Orthorhombic Y2Pd2Ge from first principles

This crystal was derived from La2Pd2Ge (Immm; itself a constructed crystal) by replacing La by Y.

Structure relaxed by r2SCAN in our DFT code. Relaxed separately: PBEsol (our DFT code).

Computing times, on virtual CPUs of a shared AMD EPYC server
Method | k-points | One run
r2SCAN (our DFT code) | 10×10×10 | 69 s on 1 CPU
PBEsol (our DFT code) | 10×10×10 | 54 s on 1 CPU
OFR2 (VASP) | 10×10×10 | not given
SCAN (GPAW) | 10×10×10 | not given
HSE06 (our DFT code) | 8×8×8 | 56 s on 6 CPUs
PBEsol+DMFT (w2dynamics) | 10×10×10 | not given
One run is the wall time to compute the 5-atom cell from scratch, at fixed geometry with those k-points, plus any analysis of its bands, orbitals and charges, which differs between methods. DMFT's k-points and times are for primitive cells, which can have fewer atoms, and one run covers its bands and all the iterations of its loop.

The plasma energy is the unscreened one, from the bands' slopes on the Fermi surface, which was sampled on a fine grid of its own, and not on the k-mesh. It is not the plasmon's energy, which is shifted by transitions between bands. Among metals that have been measured, Drude fits to optical data mostly come within 10% of such values for simple and noble metals. They are up to about 40% lower for transition metals and their compounds, and lower still for strongly correlated ones. The mean over directions is a root mean square. The resistivity is only the part that phonons cause in a perfect, ordered crystal, by the Boltzmann equation with harmonic phonons and no thermal expansion. In tests, half of 74 compounds measured 1.1 to 2 times r2SCAN's value, or 1.2 to 2.1 times PBEsol's, in part from their defects. A quarter measured more, carbides often several times as much, and a few about a third less than was computed. The mean over directions is the inverse of the mean conductivity, and is near a polycrystal's value.

{"space_group": "Immm (No. 71)", "abc_angstrom": [4.396, 5.609, 8.3], "angles": [90, 90, 90], "sites": [["Ge", "2b", 0.5, 0, 0], ["Pd", "4g", 0, 0.262, 0], ["Y", "4i", 0, 0, 0.2994]]}

At 0 K, r2SCAN finds no imaginary vibration in a supercell of 320 atoms, though the machine-learned potential MACE-MPA-0 finds it unstable, with imaginary vibration in a supercell of 40 atoms (down to 43i cm⁻¹).

Formation energy (eV/atom): r2SCAN gives −0.932, PBEsol gives −0.910
Volume per atom (Å³): r2SCAN gives 20.47, PBEsol gives 19.95
Resistivity from phonons at 300 K (mean over directions), in μΩ cm: r2SCAN gives 57.0, PBEsol gives 55.8
Drude plasma energy (mean over directions), in eV: r2SCAN gives 3.47, PBEsol gives 3.68

It has no band gap in r2SCAN. It has none in HSE06 either. Dynamical mean-field theory (PBEsol+DMFT in w2dynamics; U = 5.1 eV and J = 0.7 eV on Pd d) describes the paramagnet at 600 K. Such results depend on U and J. The paramagnet is a Fermi liquid. It has a mass enhancement of 1.0 and no large unscreened d moment.